Relaxed structures from a DFT study of an adlayer of acac on Al-terminated θ-CuAl2(001)

They can include metastable forms and reference structures, such as a clean host or a free molecule. Learned potentials proposed many of the starting structures, and made any amorphous part.

A slab (Al64C5Cu24H7O2), relaxed in rev-vdW-DF2 with the first 48 atoms held:
102
Lattice="12.0884 0 0 0 12.0884 0 0 0 27.5" pbc="T T F"
Al 3.979 0.957 6
Al 10.023 0.957 6
Al 0.957 2.065 6
Al 7.001 2.065 6
Al 5.088 3.979 6
Al 11.132 3.979 6
Al 2.065 5.088 6
Al 8.11 5.088 6
Al 3.979 7.001 6
Al 10.023 7.001 6
Al 0.957 8.11 6
Al 7.001 8.11 6
Al 5.088 10.023 6
Al 11.132 10.023 6
Al 2.065 11.132 6
Al 8.11 11.132 6
Cu 0 0 7.218
Cu 6.044 0 7.218
Cu 3.022 3.022 7.218
Cu 9.066 3.022 7.218
Cu 0 6.044 7.218
Cu 6.044 6.044 7.218
Cu 3.022 9.066 7.218
Cu 9.066 9.066 7.218
Al 2.065 0.957 8.435
Al 8.11 0.957 8.435
Al 5.088 2.065 8.435
Al 11.132 2.065 8.435
Al 0.957 3.979 8.435
Al 7.001 3.979 8.435
Al 3.979 5.088 8.435
Al 10.023 5.088 8.435
Al 2.065 7.001 8.435
Al 8.11 7.001 8.435
Al 5.088 8.11 8.435
Al 11.132 8.11 8.435
Al 0.957 10.023 8.435
Al 7.001 10.023 8.435
Al 3.979 11.132 8.435
Al 10.023 11.132 8.435
Cu 0 0 9.653
Cu 6.044 0 9.653
Cu 3.022 3.022 9.653
Cu 9.066 3.022 9.653
Cu 0 6.044 9.653
Cu 6.044 6.044 9.653
Cu 3.022 9.066 9.653
Cu 9.066 9.066 9.653
Al 3.959 0.941 10.796
Al 10.008 0.938 10.804
Al 0.931 2.046 10.797
Al 6.984 2.074 10.776
Al 11.119 3.937 10.798
Al 5.077 3.986 10.816
Al 8.122 5.109 10.801
Al 10.004 6.999 10.797
Al 0.951 8.112 10.801
Al 7.013 8.157 10.8
Al 5.111 10.033 10.807
Al 11.117 10.034 10.834
Al 2.085 11.128 10.806
Al 2.067 5.086 10.862
Al 3.979 6.999 10.854
Al 8.12 11.163 10.876
Cu 6.044 0.017 12.121
Cu 2.948 3.039 12.143
Cu 9.03 2.997 12.122
Cu 0.004 5.946 12.135
Cu 6.042 6.109 12.129
Cu 3.082 9.044 12.132
Cu 0.028 12.019 12.102
Cu 9.118 9.175 12.155
Al 2.086 0.923 13.116
Al 4.999 2.128 13.094
Al 0.643 3.659 13.074
Al 6.926 4.041 13.073
Al 3.949 5.132 13.129
Al 9.947 5.133 13.085
Al 2.077 6.966 13.119
Al 8.137 7.06 13.102
Al 11.198 8.03 13.072
Al 5.328 8.341 13.069
Al 0.996 9.908 13.083
Al 3.961 11.145 13.121
Al 10.849 1.722 13.295
Al 7.612 1.405 13.383
Al 7.179 10.233 13.366
Al 10.476 10.788 13.616
O 9.967 0.368 14.302
C 8.62 0.527 14.92
O 10.051 9.982 15.246
C 8.041 11.249 15.277
C 8.837 10.162 15.689
H 7.087 11.344 15.813
H 9.199 2.372 15.919
H 8.439 8.097 16.092
C 8.795 1.378 16.173
C 8.306 9.079 16.576
H 7.825 1.531 16.671
H 7.248 9.225 16.828
H 9.484 0.892 16.887
H 8.902 9.063 17.503

A slab (Al64C5Cu24H7O2), relaxed in rev-vdW-DF2 with the first 48 atoms held:
102
Lattice="12.0884 0 0 0 12.0884 0 0 0 27.5" pbc="T T F"
Al 3.979 0.957 6
Al 10.023 0.957 6
Al 0.957 2.065 6
Al 7.001 2.065 6
Al 5.088 3.979 6
Al 11.132 3.979 6
Al 2.065 5.088 6
Al 8.11 5.088 6
Al 3.979 7.001 6
Al 10.023 7.001 6
Al 0.957 8.11 6
Al 7.001 8.11 6
Al 5.088 10.023 6
Al 11.132 10.023 6
Al 2.065 11.132 6
Al 8.11 11.132 6
Cu 0 0 7.218
Cu 6.044 0 7.218
Cu 3.022 3.022 7.218
Cu 9.066 3.022 7.218
Cu 0 6.044 7.218
Cu 6.044 6.044 7.218
Cu 3.022 9.066 7.218
Cu 9.066 9.066 7.218
Al 2.065 0.957 8.435
Al 8.11 0.957 8.435
Al 5.088 2.065 8.435
Al 11.132 2.065 8.435
Al 0.957 3.979 8.435
Al 7.001 3.979 8.435
Al 3.979 5.088 8.435
Al 10.023 5.088 8.435
Al 2.065 7.001 8.435
Al 8.11 7.001 8.435
Al 5.088 8.11 8.435
Al 11.132 8.11 8.435
Al 0.957 10.023 8.435
Al 7.001 10.023 8.435
Al 3.979 11.132 8.435
Al 10.023 11.132 8.435
Cu 0 0 9.653
Cu 6.044 0 9.653
Cu 3.022 3.022 9.653
Cu 9.066 3.022 9.653
Cu 0 6.044 9.653
Cu 6.044 6.044 9.653
Cu 3.022 9.066 9.653
Cu 9.066 9.066 9.653
Al 9.977 0.933 10.792
Al 3.994 0.97 10.845
Al 0.947 2.078 10.809
Al 5.115 3.966 10.784
Al 11.135 3.978 10.779
Al 2.072 5.095 10.825
Al 3.982 6.974 10.829
Al 10.001 6.959 10.816
Al 0.956 8.117 10.831
Al 6.975 8.152 10.769
Al 11.135 10.022 10.836
Al 5.097 10.052 10.832
Al 2.089 11.149 10.804
Al 8.103 11.136 10.801
Al 7.018 2.075 10.897
Al 8.097 5.055 10.888
Cu 2.998 3.017 12.116
Cu 9.06 3.02 12.078
Cu 6.086 6.044 12.122
Cu 3.049 9.047 12.125
Cu 9.084 9.057 12.136
Cu 12.071 12.084 12.11
Cu 6.062 0.065 12.181
Cu 12.064 6.051 12.157
Al 11.155 2.078 13.05
Al 8.173 6.982 13.011
Al 9.87 11.271 13.044
Al 2.077 0.913 13.095
Al 5.143 2.255 13.066
Al 0.929 3.949 13.112
Al 2.172 6.901 13.081
Al 5.19 8.181 13.075
Al 11.242 8.216 13.068
Al 1.002 10.05 13.133
Al 3.946 11.16 13.11
Al 4.05 5.034 13.151
Al 7.03 10.071 13.151
Al 10.225 4.829 13.279
Al 8.054 1.083 13.402
Al 7.067 4.019 13.442
O 9.024 5.882 14.255
O 7.911 1.992 14.97
C 8.085 4.893 15.005
H 6.66 6.49 15.46
C 8.854 2.595 15.711
C 8.998 3.952 15.711
H 10.22 0.95 15.88
C 7.288 5.745 15.979
H 9.727 4.385 16.41
C 9.716 1.685 16.532
H 6.617 5.095 16.562
H 7.954 6.276 16.683
H 10.473 2.241 17.099
H 9.09 1.107 17.23

A slab (Al64C5Cu24H7O2), relaxed in rev-vdW-DF2 with the first 48 atoms held:
102
Lattice="12.0884 0 0 0 12.0884 0 0 0 27.5" pbc="T T F"
Al 3.979 0.957 6
Al 10.023 0.957 6
Al 0.957 2.065 6
Al 7.001 2.065 6
Al 5.088 3.979 6
Al 11.132 3.979 6
Al 2.065 5.088 6
Al 8.11 5.088 6
Al 3.979 7.001 6
Al 10.023 7.001 6
Al 0.957 8.11 6
Al 7.001 8.11 6
Al 5.088 10.023 6
Al 11.132 10.023 6
Al 2.065 11.132 6
Al 8.11 11.132 6
Cu 0 0 7.218
Cu 6.044 0 7.218
Cu 3.022 3.022 7.218
Cu 9.066 3.022 7.218
Cu 0 6.044 7.218
Cu 6.044 6.044 7.218
Cu 3.022 9.066 7.218
Cu 9.066 9.066 7.218
Al 2.065 0.957 8.435
Al 8.11 0.957 8.435
Al 5.088 2.065 8.435
Al 11.132 2.065 8.435
Al 0.957 3.979 8.435
Al 7.001 3.979 8.435
Al 3.979 5.088 8.435
Al 10.023 5.088 8.435
Al 2.065 7.001 8.435
Al 8.11 7.001 8.435
Al 5.088 8.11 8.435
Al 11.132 8.11 8.435
Al 0.957 10.023 8.435
Al 7.001 10.023 8.435
Al 3.979 11.132 8.435
Al 10.023 11.132 8.435
Cu 0 0 9.653
Cu 6.044 0 9.653
Cu 3.022 3.022 9.653
Cu 9.066 3.022 9.653
Cu 0 6.044 9.653
Cu 6.044 6.044 9.653
Cu 3.022 9.066 9.653
Cu 9.066 9.066 9.653
Al 3.985 0.964 10.843
Al 10.035 0.978 10.841
Al 0.966 2.096 10.821
Al 7 2.082 10.824
Al 5.111 3.992 10.842
Al 11.136 3.98 10.834
Al 2.075 5.114 10.776
Al 8.123 5.098 10.785
Al 9.983 7.004 10.796
Al 0.934 8.13 10.791
Al 5.102 9.982 10.806
Al 11.132 10.015 10.816
Al 2.081 11.144 10.827
Al 8.141 11.174 10.784
Al 3.993 7 10.871
Al 7.004 8.091 10.874
Cu 0.012 0.022 12.128
Cu 9.098 3.03 12.134
Cu 3.076 3.065 12.147
Cu 12.006 6.038 12.085
Cu 6.079 6.062 12.073
Cu 9.023 9.082 12.116
Cu 3.044 9.046 12.181
Cu 6.035 12.07 12.154
Al 1.938 6.95 13.047
Al 6.877 9.946 12.998
Al 8.139 0.94 13.118
Al 2.08 0.994 13.132
Al 5.204 2.159 13.103
Al 11.281 2.197 13.081
Al 7.058 4.046 13.143
Al 9.878 5.211 13.07
Al 11.094 8.119 13.107
Al 0.879 9.968 13.082
Al 3.887 11.201 13.087
Al 9.995 11.179 13.088
Al 1.056 4.095 13.177
Al 3.953 5.171 13.204
Al 8.056 7.072 13.373
Al 4.833 7.844 13.393
O 6.099 8.832 14.325
O 4.511 6.488 14.674
C 7.151 7.965 15.02
H 8.483 9.68 15.253
C 5.393 6.218 15.709
C 6.544 6.904 15.861
C 7.992 8.906 15.866
H 4.771 4.191 16.032
H 8.79 8.342 16.372
C 4.917 5.125 16.607
H 7.375 9.407 16.634
H 7.159 6.614 16.717
H 3.945 5.385 17.056
H 5.639 4.924 17.408

A slab (Al64C5Cu24H7O2), relaxed in rev-vdW-DF2 with the first 48 atoms held:
102
Lattice="12.0884 0 0 0 12.0884 0 0 0 27.5" pbc="T T F"
Al 3.979 0.957 6
Al 10.023 0.957 6
Al 0.957 2.065 6
Al 7.001 2.065 6
Al 5.088 3.979 6
Al 11.132 3.979 6
Al 2.065 5.088 6
Al 8.11 5.088 6
Al 3.979 7.001 6
Al 10.023 7.001 6
Al 0.957 8.11 6
Al 7.001 8.11 6
Al 5.088 10.023 6
Al 11.132 10.023 6
Al 2.065 11.132 6
Al 8.11 11.132 6
Cu 0 0 7.218
Cu 6.044 0 7.218
Cu 3.022 3.022 7.218
Cu 9.066 3.022 7.218
Cu 0 6.044 7.218
Cu 6.044 6.044 7.218
Cu 3.022 9.066 7.218
Cu 9.066 9.066 7.218
Al 2.065 0.957 8.435
Al 8.11 0.957 8.435
Al 5.088 2.065 8.435
Al 11.132 2.065 8.435
Al 0.957 3.979 8.435
Al 7.001 3.979 8.435
Al 3.979 5.088 8.435
Al 10.023 5.088 8.435
Al 2.065 7.001 8.435
Al 8.11 7.001 8.435
Al 5.088 8.11 8.435
Al 11.132 8.11 8.435
Al 0.957 10.023 8.435
Al 7.001 10.023 8.435
Al 3.979 11.132 8.435
Al 10.023 11.132 8.435
Cu 0 0 9.653
Cu 6.044 0 9.653
Cu 3.022 3.022 9.653
Cu 9.066 3.022 9.653
Cu 0 6.044 9.653
Cu 6.044 6.044 9.653
Cu 3.022 9.066 9.653
Cu 9.066 9.066 9.653
Al 9.995 0.947 10.817
Al 3.986 0.961 10.809
Al 0.946 2.077 10.799
Al 11.152 3.965 10.802
Al 2.092 5.103 10.81
Al 8.127 5.106 10.758
Al 3.979 6.987 10.82
Al 10.022 7.003 10.811
Al 0.961 8.113 10.839
Al 6.982 8.13 10.811
Al 5.101 10.028 10.826
Al 11.14 10.015 10.832
Al 2.084 11.147 10.81
Al 8.112 11.151 10.807
Al 6.997 2.091 10.914
Al 5.093 3.983 10.926
Cu 3.016 3.034 12.084
Cu 9.065 3.015 12.123
Cu 6.029 6.039 12.138
Cu 0.019 6.055 12.125
Cu 3.031 9.071 12.125
Cu 9.069 9.077 12.12
Cu 0 12.084 12.116
Cu 6.066 0.039 12.15
Al 2.09 0.95 13.088
Al 5.078 2.094 13.126
Al 11.185 2.095 13.078
Al 0.946 3.958 13.104
Al 10.031 5.141 13.057
Al 2.196 6.901 13.074
Al 8.134 7.025 13.091
Al 5.122 8.155 13.112
Al 11.171 8.153 13.107
Al 0.937 9.998 13.105
Al 6.99 10.023 13.121
Al 3.952 11.177 13.103
Al 9.917 11.233 13.054
Al 7.337 4.315 13.296
Al 8.082 0.993 13.361
Al 3.999 5.032 13.393
C 5.32 3.126 14.945
O 4.46 4.252 14.899
O 7.88 1.591 15.075
C 6.722 3.648 15.27
C 7.813 2.809 15.541
H 9.918 3.08 15.802
H 3.801 1.87 15.87
H 6.695 4.58 15.855
H 5.474 1.295 16.141
C 4.838 2.189 16.061
C 8.982 3.262 16.357
H 8.914 4.32 16.637
H 4.855 2.732 17.024
H 9.031 2.649 17.272

A slab (Al64C5Cu24H7O2), relaxed in rev-vdW-DF2 with the first 48 atoms held:
102
Lattice="12.0884 0 0 0 12.0884 0 0 0 27.5" pbc="T T F"
Al 3.979 0.957 6
Al 10.023 0.957 6
Al 0.957 2.065 6
Al 7.001 2.065 6
Al 5.088 3.979 6
Al 11.132 3.979 6
Al 2.065 5.088 6
Al 8.11 5.088 6
Al 3.979 7.001 6
Al 10.023 7.001 6
Al 0.957 8.11 6
Al 7.001 8.11 6
Al 5.088 10.023 6
Al 11.132 10.023 6
Al 2.065 11.132 6
Al 8.11 11.132 6
Cu 0 0 7.218
Cu 6.044 0 7.218
Cu 3.022 3.022 7.218
Cu 9.066 3.022 7.218
Cu 0 6.044 7.218
Cu 6.044 6.044 7.218
Cu 3.022 9.066 7.218
Cu 9.066 9.066 7.218
Al 2.065 0.957 8.435
Al 8.11 0.957 8.435
Al 5.088 2.065 8.435
Al 11.132 2.065 8.435
Al 0.957 3.979 8.435
Al 7.001 3.979 8.435
Al 3.979 5.088 8.435
Al 10.023 5.088 8.435
Al 2.065 7.001 8.435
Al 8.11 7.001 8.435
Al 5.088 8.11 8.435
Al 11.132 8.11 8.435
Al 0.957 10.023 8.435
Al 7.001 10.023 8.435
Al 3.979 11.132 8.435
Al 10.023 11.132 8.435
Cu 0 0 9.653
Cu 6.044 0 9.653
Cu 3.022 3.022 9.653
Cu 9.066 3.022 9.653
Cu 0 6.044 9.653
Cu 6.044 6.044 9.653
Cu 3.022 9.066 9.653
Cu 9.066 9.066 9.653
Al 3.986 0.963 10.843
Al 0.916 2.08 10.807
Al 7.014 2.089 10.843
Al 5.104 3.977 10.823
Al 2.108 5.119 10.783
Al 8.12 5.101 10.785
Al 4 7.014 10.841
Al 10.026 6.961 10.796
Al 0.949 8.111 10.816
Al 7.002 8.114 10.834
Al 5.119 10.032 10.821
Al 11.152 10.001 10.792
Al 2.078 11.148 10.827
Al 8.135 11.141 10.776
Al 10.022 0.971 10.872
Al 11.114 3.982 10.874
Cu 6.088 0.055 12.148
Cu 9.085 3.058 12.073
Cu 0.017 6.002 12.114
Cu 6.052 6.076 12.134
Cu 9.06 8.984 12.085
Cu 3.044 9.079 12.128
Cu 12.067 0.023 12.182
Cu 3.004 3.013 12.153
Al 0.883 3.858 12.996
Al 9.971 11.006 13.047
Al 2.134 0.865 13.087
Al 5.181 2.182 13.104
Al 7.067 4.036 13.143
Al 3.962 5.116 13.118
Al 8.232 6.857 13.07
Al 2.114 6.973 13.087
Al 11.141 8.072 13.106
Al 5.221 8.26 13.081
Al 0.902 9.946 13.082
Al 4.016 11.147 13.131
Al 8.193 0.934 13.207
Al 7.118 10.123 13.179
Al 10.868 1.815 13.392
Al 10.095 5.037 13.371
O 11.858 3.081 14.323
O 9.514 1.496 14.675
C 10.992 4.136 15.017
H 0.62 5.468 15.242
C 9.248 2.378 15.71
C 9.934 3.53 15.861
C 11.935 4.979 15.859
H 7.221 1.754 16.042
H 11.372 5.78 16.363
C 8.158 1.903 16.613
H 0.349 4.366 16.628
H 9.646 4.144 16.718
H 8.42 0.932 17.062
H 7.959 2.626 17.413

A slab (Al64C10Cu24H14O4), relaxed in rev-vdW-DF2 with the first 48 atoms held:
116
Lattice="12.0884 0 0 0 12.0884 0 0 0 27.5" pbc="T T F"
Al 3.979 0.957 6
Al 10.023 0.957 6
Al 0.957 2.065 6
Al 7.001 2.065 6
Al 5.088 3.979 6
Al 11.132 3.979 6
Al 2.065 5.088 6
Al 8.11 5.088 6
Al 3.979 7.001 6
Al 10.023 7.001 6
Al 0.957 8.11 6
Al 7.001 8.11 6
Al 5.088 10.023 6
Al 11.132 10.023 6
Al 2.065 11.132 6
Al 8.11 11.132 6
Cu 0 0 7.218
Cu 6.044 0 7.218
Cu 3.022 3.022 7.218
Cu 9.066 3.022 7.218
Cu 0 6.044 7.218
Cu 6.044 6.044 7.218
Cu 3.022 9.066 7.218
Cu 9.066 9.066 7.218
Al 2.065 0.957 8.435
Al 8.11 0.957 8.435
Al 5.088 2.065 8.435
Al 11.132 2.065 8.435
Al 0.957 3.979 8.435
Al 7.001 3.979 8.435
Al 3.979 5.088 8.435
Al 10.023 5.088 8.435
Al 2.065 7.001 8.435
Al 8.11 7.001 8.435
Al 5.088 8.11 8.435
Al 11.132 8.11 8.435
Al 0.957 10.023 8.435
Al 7.001 10.023 8.435
Al 3.979 11.132 8.435
Al 10.023 11.132 8.435
Cu 0 0 9.653
Cu 6.044 0 9.653
Cu 3.022 3.022 9.653
Cu 9.066 3.022 9.653
Cu 0 6.044 9.653
Cu 6.044 6.044 9.653
Cu 3.022 9.066 9.653
Cu 9.066 9.066 9.653
Al 3.957 0.938 10.782
Al 10.001 0.937 10.782
Al 0.945 2.045 10.78
Al 6.989 2.045 10.78
Al 5.06 3.945 10.792
Al 11.104 3.945 10.792
Al 2.073 5.093 10.848
Al 8.117 5.094 10.848
Al 3.967 7.011 10.845
Al 10.011 7.011 10.845
Al 0.971 8.155 10.777
Al 7.015 8.155 10.777
Al 5.08 10.048 10.827
Al 11.124 10.048 10.827
Al 2.089 11.139 10.862
Al 8.133 11.139 10.862
Cu 6.038 6.021 12.122
Cu 12.081 6.021 12.122
Cu 0.025 12.023 12.092
Cu 6.068 12.022 12.093
Cu 2.946 2.991 12.151
Cu 8.989 2.991 12.15
Cu 3.122 9.151 12.163
Cu 9.166 9.152 12.164
Al 0.632 3.847 13.039
Al 6.675 3.846 13.039
Al 5.372 8.204 13.024
Al 11.416 8.204 13.024
Al 3.893 5.139 13.107
Al 9.936 5.14 13.107
Al 2.077 7.049 13.11
Al 8.121 7.05 13.111
Al 4.745 1.726 13.28
Al 10.79 1.728 13.278
Al 1.487 1.369 13.398
Al 7.531 1.369 13.397
Al 1.191 10.15 13.356
Al 7.235 10.15 13.357
Al 4.45 10.777 13.618
Al 10.495 10.779 13.617
O 3.902 0.354 14.291
O 9.948 0.357 14.29
C 2.554 0.492 14.905
C 8.601 0.495 14.905
O 4.05 9.993 15.274
O 10.098 9.996 15.273
C 2.006 11.209 15.28
C 8.054 11.212 15.283
C 2.824 10.144 15.701
C 8.873 10.147 15.702
H 1.045 11.279 15.808
H 7.093 11.283 15.811
H 3.1 2.355 15.892
H 9.15 2.36 15.886
H 2.5 8.067 16.111
H 8.561 8.07 16.117
C 2.717 1.354 16.154
C 8.764 1.361 16.151
C 2.304 9.046 16.579
C 8.353 9.048 16.58
H 1.747 1.491 16.656
H 7.794 1.501 16.652
H 7.278 9.146 16.776
H 1.231 9.15 16.784
H 3.42 0.884 16.866
H 9.465 0.891 16.866
H 2.858 9.063 17.532
H 8.899 9.074 17.538

A slab (Al64C10Cu24H14O4), relaxed in rev-vdW-DF2 with the first 48 atoms held:
116
Lattice="12.0884 0 0 0 12.0884 0 0 0 27.5" pbc="T T F"
Al 3.979 0.957 6
Al 10.023 0.957 6
Al 0.957 2.065 6
Al 7.001 2.065 6
Al 5.088 3.979 6
Al 11.132 3.979 6
Al 2.065 5.088 6
Al 8.11 5.088 6
Al 3.979 7.001 6
Al 10.023 7.001 6
Al 0.957 8.11 6
Al 7.001 8.11 6
Al 5.088 10.023 6
Al 11.132 10.023 6
Al 2.065 11.132 6
Al 8.11 11.132 6
Cu 0 0 7.218
Cu 6.044 0 7.218
Cu 3.022 3.022 7.218
Cu 9.066 3.022 7.218
Cu 0 6.044 7.218
Cu 6.044 6.044 7.218
Cu 3.022 9.066 7.218
Cu 9.066 9.066 7.218
Al 2.065 0.957 8.435
Al 8.11 0.957 8.435
Al 5.088 2.065 8.435
Al 11.132 2.065 8.435
Al 0.957 3.979 8.435
Al 7.001 3.979 8.435
Al 3.979 5.088 8.435
Al 10.023 5.088 8.435
Al 2.065 7.001 8.435
Al 8.11 7.001 8.435
Al 5.088 8.11 8.435
Al 11.132 8.11 8.435
Al 0.957 10.023 8.435
Al 7.001 10.023 8.435
Al 3.979 11.132 8.435
Al 10.023 11.132 8.435
Cu 0 0 9.653
Cu 6.044 0 9.653
Cu 3.022 3.022 9.653
Cu 9.066 3.022 9.653
Cu 0 6.044 9.653
Cu 6.044 6.044 9.653
Cu 3.022 9.066 9.653
Cu 9.066 9.066 9.653
Al 6.949 2.111 10.74
Al 11.151 3.942 10.748
Al 3.965 0.963 10.819
Al 0.947 2.05 10.8
Al 2.077 5.104 10.806
Al 8.175 5.123 10.812
Al 3.972 7.003 10.791
Al 0.934 8.08 10.822
Al 6.967 8.135 10.766
Al 5.072 10.023 10.826
Al 11.114 10.005 10.815
Al 2.07 11.167 10.795
Al 8.155 11.165 10.831
Al 10.038 0.98 10.907
Al 5.046 4.001 10.873
Al 10.097 7.047 10.942
Cu 9.092 3.033 12.135
Cu 3.003 3.062 12.147
Cu 0.032 5.997 12.078
Cu 6.044 6.017 12.147
Cu 3.014 9.051 12.13
Cu 9.075 9.053 12.136
Cu 6.043 12.049 12.128
Cu 12.018 12.081 12.139
Al 0.859 9.918 12.894
Al 8.045 0.993 13.015
Al 6.915 3.86 13.037
Al 8.14 6.943 12.994
Al 2.004 0.985 13.146
Al 5.064 2.026 13.136
Al 0.817 3.821 13.056
Al 3.739 5.345 13.061
Al 6.912 9.892 13.059
Al 3.875 11.215 13.075
Al 10.243 4.913 13.193
Al 5.043 8.061 13.159
Al 10.079 10.924 13.319
Al 1.803 7.177 13.405
Al 11.053 1.946 13.466
Al 11.14 8.329 14.064
O 9.222 6.069 14.247
O 9.103 0.13 14.28
O 0.659 7.428 14.949
O 10.625 10.064 14.908
C 10.074 0.991 15.061
C 10.016 7.004 15.166
H 8.608 2.588 15.349
H 8.236 8.218 15.546
H 2.025 5.238 15.833
C 0.244 6.428 15.803
C 10.961 0.135 15.893
C 9.246 1.915 15.946
C 11.007 6.175 15.906
C 11.21 10.896 15.857
C 8.975 7.608 16.097
H 0.912 9.764 16.222
H 9.916 2.548 16.549
C 1.329 5.722 16.54
H 8.604 1.335 16.632
H 10.665 5.417 16.623
H 8.431 6.819 16.647
H 11.496 0.691 16.668
H 9.457 8.274 16.828
C 0.06 10.19 16.781
H 1.924 6.44 17.128
H 0.916 4.958 17.211
H 11.644 9.349 17.286
H 0.45 10.874 17.545

A slab (Al64C10Cu24H14O4), relaxed in rev-vdW-DF2 with the first 48 atoms held:
116
Lattice="12.0884 0 0 0 12.0884 0 0 0 27.5" pbc="T T F"
Al 3.979 0.957 6
Al 10.023 0.957 6
Al 0.957 2.065 6
Al 7.001 2.065 6
Al 5.088 3.979 6
Al 11.132 3.979 6
Al 2.065 5.088 6
Al 8.11 5.088 6
Al 3.979 7.001 6
Al 10.023 7.001 6
Al 0.957 8.11 6
Al 7.001 8.11 6
Al 5.088 10.023 6
Al 11.132 10.023 6
Al 2.065 11.132 6
Al 8.11 11.132 6
Cu 0 0 7.218
Cu 6.044 0 7.218
Cu 3.022 3.022 7.218
Cu 9.066 3.022 7.218
Cu 0 6.044 7.218
Cu 6.044 6.044 7.218
Cu 3.022 9.066 7.218
Cu 9.066 9.066 7.218
Al 2.065 0.957 8.435
Al 8.11 0.957 8.435
Al 5.088 2.065 8.435
Al 11.132 2.065 8.435
Al 0.957 3.979 8.435
Al 7.001 3.979 8.435
Al 3.979 5.088 8.435
Al 10.023 5.088 8.435
Al 2.065 7.001 8.435
Al 8.11 7.001 8.435
Al 5.088 8.11 8.435
Al 11.132 8.11 8.435
Al 0.957 10.023 8.435
Al 7.001 10.023 8.435
Al 3.979 11.132 8.435
Al 10.023 11.132 8.435
Cu 0 0 9.653
Cu 6.044 0 9.653
Cu 3.022 3.022 9.653
Cu 9.066 3.022 9.653
Cu 0 6.044 9.653
Cu 6.044 6.044 9.653
Cu 3.022 9.066 9.653
Cu 9.066 9.066 9.653
Al 3.948 0.971 10.773
Al 10.036 1.005 10.833
Al 0.926 2.083 10.781
Al 6.998 2.086 10.794
Al 8.119 5.039 10.84
Al 2.069 5.092 10.78
Al 4.001 6.964 10.793
Al 10.033 6.968 10.776
Al 0.944 8.123 10.828
Al 6.993 8.097 10.848
Al 5.096 10.01 10.841
Al 11.118 10.017 10.848
Al 2.03 11.154 10.791
Al 8.096 11.178 10.784
Al 5.112 3.95 10.861
Al 11.165 3.994 10.868
Cu 5.937 0.039 12.134
Cu 9.199 3.038 12.144
Cu 2.991 3.069 12.094
Cu 0.06 6.051 12.136
Cu 3.029 9.081 12.125
Cu 9.044 9.1 12.132
Cu 11.986 12.061 12.126
Cu 6.149 5.946 12.155
Al 8.416 6.881 13.021
Al 3.66 11.256 13.037
Al 9.664 11.321 13.049
Al 2.321 6.959 13.056
Al 5.133 8.066 13.114
Al 11.128 8.118 13.128
Al 0.901 9.982 13.126
Al 6.913 10.01 13.102
Al 1.691 1.229 13.265
Al 7.768 1.267 13.277
Al 4.221 4.947 13.33
Al 4.481 1.66 13.388
Al 1.473 4.485 13.403
Al 10.305 4.943 13.406
Al 10.737 1.669 13.629
Al 7.5 4.294 13.577
O 0.354 2.141 14.265
O 6.918 2.649 14.273
C 5.568 2.53 14.886
C 0.56 3.465 14.911
C 11.292 4.104 15.249
O 7.082 5.124 15.209
O 10.017 2.106 15.315
C 5.041 3.91 15.26
C 5.868 4.975 15.659
C 10.257 3.29 15.786
H 4.093 3.852 15.807
H 11.44 5.042 15.805
H 6.095 0.661 15.871
H 2.295 2.687 15.963
C 5.708 1.661 16.133
H 5.546 7.054 16.064
C 1.347 3.202 16.191
C 5.37 6.078 16.545
H 4.729 1.522 16.616
H 1.584 4.147 16.705
H 8.361 3.348 16.788
H 4.304 5.971 16.785
H 6.396 2.119 16.867
H 0.774 2.558 16.884
C 9.37 3.762 16.896
H 9.324 4.857 16.942
H 5.952 6.069 17.481
H 9.794 3.393 17.847
